Relaxed structures from a DFT study of interstitial H in a stack of amorphous SiO2 between TiN(001) electrodes with 1.7 more O per nm²

They can include metastable forms and reference structures, such as a clean host or a free molecule. Learned potentials proposed many of the starting structures, and made any amorphous part.

A periodic cell (HN65O92Si44Ti65, net moment 1.3 μB), relaxed in HSE06:
267
Lattice="10.79 0 0 0 10.79 0 -0.142 -1.2255 29.3194" pbc="T T T"
Ti 6.989 5.779 0.013
Ti 0.324 6.47 0.023
Ti 6.233 9.74 0.031
N 1.53 0.2 0.148
Ti 3.621 0.549 0.149
N 3.218 2.683 0.065
Ti 9.599 3.915 0.129
N 0.766 4.331 0.101
N 4.883 5.158 0.082
N 2.378 6.902 0.061
Ti 4.361 7.323 0.087
N 3.963 9.317 0.073
N 8.248 10.182 0.07
N 5.742 1.028 0.154
Ti 7.783 1.363 0.167
N 9.925 1.86 0.157
Ti 1.215 2.288 0.24
Ti 2.799 4.739 0.212
N 9.01 6.035 0.184
N 6.585 7.705 0.151
N 10.681 8.519 0.173
Ti 8.646 8.152 0.257
Ti 10.264 10.609 0.286
N 5.325 3.116 2.146
N 6.971 5.598 2.125
N 4.469 7.246 2.144
Ti 1.614 0.13 2.231
N 3.659 0.62 2.162
Ti 5.697 1.034 2.18
N 7.79 1.466 2.177
N 1.173 2.28 2.183
Ti 3.302 2.694 2.171
N 9.438 3.941 2.153
Ti 0.683 4.398 2.227
N 2.819 4.777 2.163
Ti 4.95 5.181 2.157
Ti 9.014 5.969 2.226
N 0.32 6.428 2.168
Ti 2.409 6.912 2.208
Ti 6.501 7.635 2.222
N 8.63 8.093 2.214
N 1.978 8.919 2.191
Ti 4.015 9.331 2.183
N 6.123 9.75 2.162
Ti 8.184 10.196 2.221
N 10.282 10.585 2.227
Ti 9.864 1.915 2.257
Ti 7.373 3.536 2.299
Ti -0.012 8.477 2.257
Ti 3.676 0.635 4.197
Ti 9.496 3.942 4.245
Ti 2.817 4.747 4.233
Ti 6.945 5.63 4.245
N 1.576 0.201 4.303
N 5.712 1.026 4.275
Ti 7.77 1.398 4.325
N 9.877 1.866 4.325
N 3.236 2.684 4.275
Ti 5.246 3.13 4.334
N 7.385 3.537 4.293
N 0.745 4.363 4.312
N 4.885 5.192 4.257
N 9.046 6.016 4.307
Ti 0.338 6.45 4.285
N 2.384 6.865 4.295
Ti 4.442 7.25 4.28
N 6.535 7.685 4.296
Ti 8.626 8.129 4.347
N 10.711 8.49 4.304
N 4.055 9.341 4.295
Ti 6.179 9.724 4.276
N 8.204 10.161 4.316
Ti 10.244 10.543 4.282
Ti 1.217 2.279 4.352
Ti 1.967 8.947 4.409
Ti 9.844 1.887 6.331
N 10.274 -0.217 6.43
Ti 1.632 0.183 6.393
N 3.661 0.645 6.43
Ti 5.728 1.044 6.388
N 7.788 1.457 6.411
N 1.139 2.277 6.377
Ti 3.197 2.659 6.352
N 5.314 3.122 6.38
Ti 7.446 3.568 6.372
Ti 0.654 4.372 6.4
N 2.812 4.77 6.407
Ti 4.946 5.196 6.366
N 6.959 5.604 6.443
Ti 8.991 5.949 6.38
Ti 2.431 6.879 6.367
N 4.469 7.265 6.41
Ti 6.51 7.645 6.372
N 8.621 8.068 6.397
Ti 10.723 8.479 6.388
N 1.994 8.916 6.442
Ti 4.059 9.379 6.39
N 6.141 9.748 6.411
Ti 8.173 10.157 6.386
N 9.456 3.922 6.463
N 0.321 6.421 6.452
Ti 5.263 3.153 8.335
Ti 7.733 1.416 8.386
Ti 1.284 2.265 8.358
N 3.237 2.737 8.39
N 0.721 4.299 8.409
Ti 2.836 4.759 8.388
Ti 4.465 7.23 8.414
N 6.526 7.671 8.427
Ti 8.614 8.066 8.366
Ti 2.002 8.975 8.418
Ti 10.227 10.413 8.428
N 1.59 0.196 8.469
N 5.736 1.058 8.503
N 7.384 3.544 8.483
N 4.87 5.21 8.512
N 9.023 6.015 8.517
N 2.438 6.842 8.458
N 10.693 8.475 8.537
N 4.06 9.402 8.464
N 8.217 10.157 8.47
Ti 0.368 6.452 8.614
Ti 6.144 9.747 8.561
Ti 3.73 0.726 8.718
Ti 6.897 5.644 8.734
Ti 9.375 4.114 8.8
N 9.809 1.761 8.995
O 0.643 6.064 10.423
O 6.303 9.603 10.415
O 1.142 2.094 10.496
O 3.627 1.419 10.566
Si 10.418 1.463 10.562
O 6.829 5.842 10.593
O 10.489 -0.21 10.657
O 9.333 4.142 10.685
O 2.646 4.09 10.859
O 4.13 8.042 10.896
O 1.736 8.78 10.94
Si 2.594 2.447 11.222
Si 1.524 5.206 11.437
Si 5.414 8.921 11.511
Si 0.641 9.721 11.701
O 8.507 7.551 11.787
Si 2.81 7.865 11.835
Si 7.14 6.642 11.932
O 9.844 2.021 11.963
Si 9.872 3.663 12.123
O 2.436 6.341 12.158
O 0.562 4.308 12.374
O 6.067 7.746 12.387
O 4.913 10.069 12.529
O 1.377 0.042 12.551
O 10.644 8.739 12.661
O 2.497 2.279 12.846
Si 9.328 7.964 13.12
O 7.27 5.717 13.258
O 3.008 8.545 13.292
O 9.095 3.968 13.508
Si 2.016 0.979 13.694
O 9.701 6.557 13.84
Si 4.06 9.671 13.834
Si 8.595 5.378 14.11
O 8.548 8.945 14.152
O 3.266 0.187 14.354
O 0.898 1.224 14.829
O 5.026 9.051 14.95
O 8.327 5.415 15.704
Si 8.721 9.252 15.745
O 9.989 -0.524 15.976
Si 0.42 0.548 16.236
O 7.228 9.706 16.302
O 9.193 7.865 16.42
Si 5.654 9.196 16.426
H 4.202 3.405 16.488
Si 9.116 6.307 16.813
O 1.828 0.072 16.923
O 10.552 5.602 17.046
O 4.534 -0.668 17.201
O 10.534 1.657 17.177
O 5.688 7.742 17.158
Si 3.025 -0.535 17.847
O 2.394 8.782 18.136
O 1.886 6.097 18.342
O 8.409 6.303 18.257
Si 0.522 5.221 18.432
O 0.57 3.613 18.617
Si 10.544 2.207 18.688
Si 5.593 7.338 18.727
O 6.071 5.797 18.956
Si 2.526 7.434 19.003
O 3.303 0.369 19.18
O 8.997 2.282 19.205
O 4.088 7.244 19.263
O 6.296 8.607 19.498
O 0.544 1.164 19.637
O 6.909 0.543 19.74
O 10.456 5.714 19.725
Si 8.946 6.272 19.782
O 6.667 3.2 19.943
Si 7.696 1.935 20.128
Si 6.482 4.806 20.181
O 8.983 7.745 20.381
Si 6.379 -0.852 20.451
O 1.844 7.695 20.451
O 7.947 5.334 20.645
Si 3.493 0.285 20.802
O 10.163 -0.827 20.913
O 2.494 5.165 20.945
O 4.865 -0.591 21.035
Si 0.517 0.314 21.015
O 2.02 -0.254 21.301
O 5.319 5.041 21.272
Si 9.036 8.933 21.453
O 7.543 9.578 21.542
Si 2.021 6.606 21.625
O 3.707 1.644 21.684
O 8.209 1.727 21.663
Si 3.851 5.173 21.897
O 0.024 1.307 22.19
O 0.711 6.613 22.516
O 3.435 6.658 22.491
Si 9.363 1.669 22.805
O 9.519 8.362 22.887
O 3.679 4 22.953
Si 3.713 2.405 23.125
O 9.144 5.812 23.215
O 9.515 3.159 23.399
Si 10.223 6.999 23.412
O 7.114 4.081 23.77
O 5.161 2.161 23.863
Si 8.692 4.443 23.932
O 9.041 0.566 23.975
O 2.358 2.093 23.972
Si 6.134 3.153 24.696
O -0.006 7.208 24.914
O 1.814 9.198 25.085
O 3.9 0.126 25.161
Si 1.454 2.174 25.312
Si 9.711 0.22 25.436
O 0.323 1.032 25.418
O 5.146 4.151 25.512
O 9.095 4.697 25.467
O 0.692 3.565 25.574
O 6.297 6.582 25.647
O 4.167 8.234 25.572
O 7.131 2.409 25.725
Si 3.248 9.527 25.721
Si 0.565 8.428 25.817
O 10.118 9.493 25.84
Si 10.234 4.139 26.451
Si 5.79 5.253 26.482
Si 5.302 7.567 26.486
O 8.653 0.618 26.608
Si 3.739 0.911 26.619
O 2.482 1.934 26.553
Si 7.982 2.059 27.056
O 1.185 7.97 27.237
O 3.244 -0.576 27.275
O 4.975 1.586 27.313
O 9.407 2.938 27.262
O 4.636 6.192 27.28
O 6.863 4.609 27.441
O 0 5.195 27.482
O 5.992 8.589 27.454
N 7.405 2.063 28.688
Ti 1.68 7.728 29.037
Ti 5.068 1.857 29.217

A periodic cell (HN65O92Si44Ti65), relaxed in HSE06:
267
Lattice="10.79 0 0 0 10.79 0 -0.142 -1.2255 29.3194" pbc="T T T"
Ti 6.981 5.78 -0.003
Ti 6.229 9.742 0.019
N 1.519 0.197 0.141
Ti 3.612 0.563 0.13
N 5.733 1.036 0.146
N 3.213 2.681 0.076
Ti 9.589 3.92 0.109
N 0.756 4.332 0.093
N 4.875 5.15 0.079
N 2.375 6.904 0.059
Ti 4.33 7.333 0.053
N 3.945 9.314 0.067
N 8.239 10.181 0.061
Ti 7.782 1.37 0.152
N 9.913 1.863 0.154
Ti 1.195 2.282 0.227
Ti 2.792 4.723 0.206
N 9.004 6.04 0.187
N 6.58 7.71 0.157
Ti 8.64 8.155 0.249
N 10.675 8.521 0.171
Ti 10.249 10.608 0.277
N 5.313 3.113 2.139
N 9.433 3.941 2.143
Ti 4.939 5.172 2.144
N 6.964 5.592 2.113
N 4.46 7.242 2.129
Ti 1.605 0.123 2.224
N 3.653 0.615 2.151
Ti 5.695 1.043 2.169
N 7.785 1.466 2.171
N 1.166 2.274 2.17
Ti 3.292 2.684 2.18
Ti 0.68 4.397 2.222
N 2.811 4.771 2.156
Ti 9.011 5.968 2.225
N 0.316 6.426 2.163
Ti 2.394 6.91 2.215
Ti 6.493 7.628 2.222
N 8.623 8.091 2.207
N 1.972 8.915 2.204
Ti 4.005 9.328 2.179
N 6.114 9.749 2.156
Ti 8.177 10.195 2.212
N 10.276 10.583 2.221
Ti 9.852 1.913 2.256
Ti 7.369 3.532 2.299
Ti 10.778 8.477 2.257
Ti 3.676 0.633 4.189
Ti 9.487 3.932 4.241
Ti 2.81 4.739 4.214
Ti 6.94 5.628 4.225
N 1.57 0.195 4.299
N 5.707 1.021 4.273
Ti 7.764 1.385 4.323
N 9.871 1.858 4.322
N 3.232 2.678 4.273
Ti 5.246 3.13 4.348
N 7.381 3.53 4.291
N 0.74 4.356 4.312
N 4.881 5.185 4.26
N 9.038 6.009 4.307
Ti 0.332 6.441 4.289
N 2.38 6.858 4.292
Ti 4.439 7.239 4.3
N 6.528 7.678 4.291
N 10.704 8.483 4.302
N 4.05 9.334 4.293
Ti 6.171 9.715 4.265
N 8.198 10.153 4.313
Ti 10.235 10.537 4.276
Ti 1.207 2.272 4.356
Ti 8.616 8.125 4.352
Ti 1.965 8.945 4.412
Ti 9.837 1.873 6.328
Ti 3.2 2.647 6.349
N 10.269 -0.227 6.432
Ti 1.63 0.171 6.394
N 3.658 0.636 6.423
Ti 5.724 1.032 6.391
N 7.783 1.448 6.411
N 1.135 2.267 6.379
N 5.313 3.11 6.386
Ti 7.44 3.565 6.375
Ti 0.64 4.359 6.399
N 2.81 4.76 6.418
Ti 4.952 5.184 6.367
N 6.955 5.593 6.432
Ti 8.989 5.938 6.376
Ti 2.424 6.866 6.362
N 4.463 7.254 6.42
Ti 6.51 7.625 6.371
N 8.617 8.056 6.398
Ti 10.719 8.47 6.388
N 1.99 8.903 6.449
Ti 4.052 9.378 6.391
N 6.138 9.736 6.411
Ti 8.166 10.146 6.388
N 9.452 3.909 6.461
N 0.315 6.41 6.457
Ti 5.264 3.147 8.337
Ti 7.738 1.391 8.388
Ti 1.28 2.252 8.361
N 3.234 2.724 8.389
N 0.727 4.286 8.404
Ti 2.82 4.739 8.399
Ti 4.461 7.208 8.423
N 6.522 7.646 8.431
Ti 8.607 8.056 8.367
Ti 1.998 8.968 8.427
Ti 10.224 10.4 8.435
N 1.59 0.182 8.469
N 5.733 1.043 8.505
N 7.382 3.538 8.49
N 4.871 5.199 8.511
N 9.009 5.998 8.519
N 2.433 6.827 8.457
N 10.688 8.46 8.535
N 4.056 9.398 8.463
N 8.213 10.143 8.468
Ti 0.368 6.434 8.626
Ti 6.136 9.735 8.573
Ti 3.724 0.719 8.746
Ti 9.356 4.09 8.829
Ti 6.907 5.646 8.811
N 9.806 1.742 8.999
O 0.633 6.033 10.418
O 6.318 9.547 10.404
O 1.135 2.072 10.49
O 3.615 1.409 10.565
Si 10.417 1.432 10.572
O 6.859 5.822 10.644
O 10.488 -0.242 10.652
O 9.325 4.112 10.692
O 2.633 4.065 10.861
O 4.139 7.996 10.869
O 1.745 8.754 10.927
Si 2.576 2.424 11.245
Si 1.514 5.182 11.449
Si 5.419 8.876 11.507
Si 0.643 9.683 11.706
Si 2.823 7.843 11.831
O 8.52 7.523 11.853
O 9.832 1.993 11.961
Si 7.163 6.613 12.013
Si 9.854 3.634 12.148
O 2.429 6.322 12.146
O 0.548 4.279 12.37
O 6.056 7.707 12.397
O 1.39 0.019 12.521
O 4.91 10.05 12.481
O 10.662 8.691 12.662
O 2.469 2.25 12.858
Si 9.375 7.894 13.187
O 7.293 5.703 13.341
O 3.047 8.52 13.278
O 9.074 3.922 13.522
Si 2.006 0.929 13.707
Si 4.1 9.657 13.825
O 9.753 6.468 13.852
Si 8.623 5.327 14.2
O 3.286 0.164 14.325
O 8.626 8.822 14.266
O 0.877 1.117 14.828
O 5.113 9.071 14.902
O 8.393 5.341 15.79
Si 8.775 9.124 15.873
O 10.065 10.117 16.06
Si 0.45 0.457 16.278
O 7.288 9.671 16.331
Si 5.704 9.195 16.411
H 2.006 4.01 16.479
O 0.04 5.59 16.547
O 9.143 7.738 16.616
O 1.882 0.028 16.919
Si 9.352 6.146 16.879
O 4.6 -0.623 17.129
O 5.684 7.732 17.1
O 10.551 1.587 17.168
Si 1.179 4.792 17.407
Si 3.1 -0.595 17.814
O 2.111 5.985 17.983
O 2.559 8.685 17.998
O 0.46 3.716 18.426
O 9.081 5.835 18.419
Si 10.56 2.265 18.64
Si 5.641 7.351 18.687
Si 2.589 7.286 18.824
O 6.388 5.93 18.898
O 3.346 0.291 19.158
O 9.021 2.279 19.166
O 4.146 7.105 19.201
O 6.259 8.695 19.391
O 0.596 1.289 19.643
O 6.906 0.587 19.706
O 6.709 3.246 19.855
Si 9.305 6.068 20.027
Si 7.706 1.975 20.075
Si 6.58 4.863 20.135
O 1.658 7.445 20.108
O 9.046 7.658 20.285
Si 6.398 -0.823 20.399
O -0.05 5.624 20.536
O 2.366 4.806 20.688
O 8.046 5.258 20.726
O 10.181 -0.82 20.759
Si 3.506 0.248 20.785
Si 0.523 0.326 20.949
O 4.905 -0.577 21.049
O 5.249 5.062 21.026
Si 1.511 6.196 21.194
O 2.014 -0.266 21.253
Si 9.093 8.889 21.31
O 7.601 9.55 21.422
O 8.201 1.764 21.627
Si 3.711 5.149 21.594
O 3.694 1.618 21.657
O 3.128 6.562 22.026
O 0.001 1.246 22.183
O 0.778 6.622 22.613
Si 9.353 1.69 22.759
O 3.741 4.04 22.787
O 9.564 8.391 22.786
Si 3.707 2.474 23.033
O 9.103 5.87 23.24
O 9.524 3.183 23.365
Si 10.241 7.026 23.358
O 7.108 4.089 23.754
O 2.365 2.182 23.943
O 5.121 2.188 23.852
Si 8.689 4.468 23.881
O 9.002 0.63 23.979
Si 6.107 3.176 24.651
O -0.101 7.262 24.92
O 3.891 0.131 25.14
O 1.789 9.222 25.088
Si 1.454 2.223 25.263
Si 9.697 0.277 25.41
O 0.313 1.089 25.395
O 9.063 4.678 25.448
O 5.134 4.173 25.504
O 0.695 3.605 25.594
O 4.146 8.241 25.583
O 7.076 2.436 25.734
O 6.298 6.604 25.658
Si 3.228 9.537 25.695
Si 0.517 8.462 25.777
O 10.11 9.564 25.866
Si 10.21 4.157 26.423
O 2.472 1.957 26.526
Si 5.786 5.265 26.461
Si 5.29 7.58 26.478
O 8.643 0.66 26.61
Si 3.713 0.926 26.575
Si 7.956 2.091 27.034
O 1.147 7.989 27.22
O 3.232 -0.555 27.263
O 4.942 1.591 27.313
O 9.38 2.972 27.279
O 4.634 6.202 27.289
O 6.848 4.63 27.449
O -0.036 5.208 27.485
O 5.975 8.597 27.463
N 7.378 2.08 28.69
Ti 1.651 7.753 28.97
Ti 5.072 1.85 29.166
Ti 0.165 5.244 29.313

A periodic cell (N65O92Si44Ti65, net moment 1 μB), relaxed in HSE06:
266
Lattice="10.79 0 0 0 10.79 0 -0.142 -1.2255 29.3194" pbc="T T T"
Ti 6.981 5.781 -0.001
Ti 6.23 9.741 0.021
N 1.518 0.197 0.141
Ti 3.612 0.565 0.13
N 5.732 1.036 0.145
N 3.213 2.68 0.076
Ti 9.589 3.92 0.11
N 0.756 4.331 0.094
N 4.875 5.151 0.079
N 2.376 6.904 0.06
Ti 4.329 7.332 0.051
N 3.945 9.313 0.068
N 8.239 10.181 0.061
Ti 7.782 1.37 0.152
N 9.912 1.864 0.154
Ti 1.193 2.281 0.227
Ti 2.792 4.722 0.207
N 9.005 6.04 0.187
N 6.579 7.71 0.157
N 10.675 8.52 0.172
Ti 8.64 8.154 0.25
Ti 10.248 10.607 0.278
N 5.313 3.113 2.139
N 9.433 3.94 2.143
Ti 4.938 5.171 2.144
N 6.964 5.592 2.114
N 4.46 7.242 2.129
Ti 1.606 0.123 2.225
N 3.654 0.615 2.152
Ti 5.694 1.043 2.169
N 7.785 1.465 2.172
N 1.166 2.274 2.17
Ti 3.293 2.683 2.181
Ti 0.681 4.397 2.222
N 2.811 4.771 2.156
Ti 9.012 5.968 2.224
N 0.316 6.426 2.163
Ti 2.393 6.91 2.216
Ti 6.494 7.627 2.223
N 8.622 8.091 2.207
N 1.972 8.915 2.204
Ti 4.006 9.328 2.179
N 6.114 9.749 2.157
Ti 8.176 10.195 2.212
N 10.276 10.583 2.222
Ti 9.851 1.912 2.257
Ti 7.369 3.531 2.3
Ti 10.777 8.477 2.258
Ti 3.676 0.633 4.189
Ti 9.486 3.932 4.242
Ti 2.811 4.74 4.214
Ti 6.94 5.628 4.224
N 1.57 0.195 4.3
N 5.707 1.021 4.274
Ti 7.765 1.385 4.324
N 9.872 1.857 4.323
N 3.231 2.678 4.273
Ti 5.248 3.13 4.35
N 7.381 3.53 4.291
N 0.74 4.356 4.312
N 4.881 5.185 4.261
N 9.037 6.009 4.308
Ti 0.332 6.441 4.29
N 2.381 6.857 4.292
Ti 4.439 7.237 4.305
N 6.528 7.678 4.291
N 10.704 8.483 4.303
N 4.051 9.334 4.293
Ti 6.171 9.714 4.264
N 8.198 10.153 4.313
Ti 10.235 10.537 4.277
Ti 1.206 2.271 4.357
Ti 8.616 8.124 4.353
Ti 1.966 8.945 4.411
Ti 9.836 1.873 6.329
Ti 3.202 2.647 6.349
N 10.269 -0.227 6.432
Ti 1.63 0.173 6.394
N 3.659 0.636 6.423
Ti 5.725 1.031 6.391
N 7.783 1.448 6.411
N 1.136 2.268 6.38
N 5.313 3.11 6.387
Ti 7.44 3.565 6.376
Ti 0.64 4.357 6.399
N 2.811 4.76 6.419
Ti 4.952 5.185 6.368
N 6.955 5.593 6.432
Ti 8.99 5.938 6.377
Ti 2.424 6.865 6.362
N 4.464 7.254 6.421
Ti 6.51 7.625 6.372
N 8.617 8.056 6.399
Ti 10.719 8.471 6.389
N 1.991 8.903 6.45
Ti 4.052 9.379 6.392
N 6.138 9.736 6.412
Ti 8.165 10.145 6.388
N 9.452 3.909 6.462
N 0.315 6.409 6.457
Ti 5.264 3.147 8.338
Ti 7.739 1.389 8.388
Ti 1.281 2.253 8.361
N 3.234 2.723 8.389
N 0.728 4.287 8.405
Ti 2.82 4.739 8.4
Ti 4.461 7.208 8.422
N 6.523 7.646 8.432
Ti 8.607 8.056 8.367
Ti 1.999 8.969 8.428
Ti 10.225 10.4 8.435
N 1.59 0.181 8.47
N 5.733 1.043 8.506
N 7.383 3.539 8.491
N 4.871 5.199 8.511
N 9.008 5.998 8.52
N 2.433 6.827 8.458
N 10.688 8.46 8.536
N 4.057 9.398 8.463
N 8.214 10.143 8.468
Ti 0.37 6.434 8.626
Ti 6.135 9.736 8.574
Ti 3.724 0.719 8.749
Ti 9.355 4.09 8.83
Ti 6.909 5.647 8.814
N 9.805 1.742 9
O 0.633 6.033 10.419
O 6.319 9.549 10.405
O 1.134 2.073 10.49
O 3.614 1.409 10.566
Si 10.416 1.432 10.573
O 6.86 5.822 10.646
O 10.488 -0.242 10.653
O 9.325 4.111 10.693
O 2.633 4.066 10.861
O 4.14 7.997 10.871
O 1.745 8.755 10.927
Si 2.574 2.425 11.245
Si 1.514 5.184 11.45
Si 5.42 8.877 11.508
Si 0.644 9.684 11.706
Si 2.824 7.844 11.832
O 8.521 7.523 11.855
O 9.833 1.993 11.962
Si 7.165 6.615 12.015
Si 9.855 3.634 12.148
O 2.43 6.323 12.147
O 0.548 4.28 12.37
O 6.058 7.709 12.398
O 1.391 0.019 12.521
O 4.912 10.05 12.484
O 10.664 8.691 12.664
O 2.47 2.251 12.857
Si 9.377 7.894 13.188
O 7.295 5.704 13.343
O 3.048 8.521 13.279
O 9.075 3.923 13.522
Si 2.006 0.93 13.707
Si 4.101 9.658 13.827
O 9.754 6.47 13.855
Si 8.625 5.328 14.201
O 3.286 0.165 14.326
O 8.627 8.824 14.266
O 0.876 1.117 14.826
O 5.112 9.073 14.905
O 8.396 5.339 15.792
Si 8.775 9.126 15.873
O 10.068 10.115 16.06
Si 0.451 0.458 16.277
O 7.289 9.677 16.331
Si 5.705 9.2 16.414
O 0.044 5.6 16.551
O 9.137 7.74 16.617
O 1.883 0.035 16.92
Si 9.351 6.149 16.881
O 4.604 -0.615 17.131
O 5.686 7.737 17.104
O 10.547 1.589 17.163
Si 1.178 4.789 17.419
Si 3.103 -0.585 17.816
O 2.107 6 17.978
O 2.566 8.696 18.005
O 0.436 3.716 18.44
O 9.079 5.838 18.42
Si 10.547 2.254 18.64
Si 5.642 7.352 18.689
Si 2.592 7.297 18.827
O 6.388 5.93 18.899
O 3.348 0.3 19.16
O 9.007 2.262 19.161
O 4.148 7.105 19.203
O 6.258 8.694 19.397
O 0.587 1.277 19.637
O 6.892 0.586 19.714
O 6.704 3.245 19.857
Si 9.302 6.069 20.029
Si 7.696 1.971 20.078
Si 6.578 4.863 20.136
O 1.66 7.452 20.11
O 9.035 7.657 20.293
Si 6.39 -0.826 20.407
O -0.05 5.63 20.534
O 2.365 4.811 20.685
O 8.047 5.253 20.726
O 10.175 -0.824 20.765
Si 3.502 0.248 20.788
Si 0.517 0.321 20.949
O 5.249 5.065 21.028
O 4.895 -0.585 21.054
Si 1.511 6.202 21.194
O 2.009 -0.268 21.251
Si 9.085 8.887 21.317
O 7.593 9.55 21.43
O 8.195 1.764 21.628
Si 3.71 5.151 21.592
O 3.691 1.617 21.66
O 3.126 6.564 22.027
O -0.002 1.248 22.178
O 0.776 6.63 22.611
Si 9.35 1.688 22.758
O 3.737 4.04 22.784
O 9.556 8.39 22.793
Si 3.704 2.474 23.034
O 9.104 5.867 23.239
O 9.522 3.18 23.366
Si 10.238 7.026 23.361
O 7.107 4.088 23.753
O 2.363 2.182 23.944
O 5.119 2.19 23.853
Si 8.688 4.466 23.882
O 9.001 0.626 23.977
Si 6.106 3.177 24.652
O -0.101 7.258 24.923
O 3.888 0.13 25.139
O 1.789 9.219 25.089
Si 1.451 2.222 25.264
Si 9.695 0.275 25.409
O 0.311 1.087 25.393
O 9.062 4.677 25.449
O 5.134 4.175 25.504
O 0.693 3.604 25.593
O 4.148 8.242 25.581
O 7.075 2.435 25.734
O 6.3 6.605 25.658
Si 3.228 9.536 25.694
Si 0.516 8.46 25.778
O 10.109 9.561 25.864
Si 10.209 4.156 26.424
O 2.469 1.955 26.527
Si 5.787 5.266 26.462
Si 5.292 7.581 26.477
O 8.642 0.659 26.609
Si 3.711 0.925 26.575
Si 7.955 2.09 27.033
O 1.146 7.989 27.222
O 3.232 -0.557 27.263
O 4.94 1.591 27.312
O 9.379 2.971 27.279
O 4.635 6.203 27.288
O 6.848 4.63 27.45
O -0.036 5.207 27.485
O 5.975 8.598 27.464
N 7.377 2.078 28.688
Ti 1.651 7.754 28.972
Ti 5.074 1.849 29.164
Ti 0.164 5.245 29.313
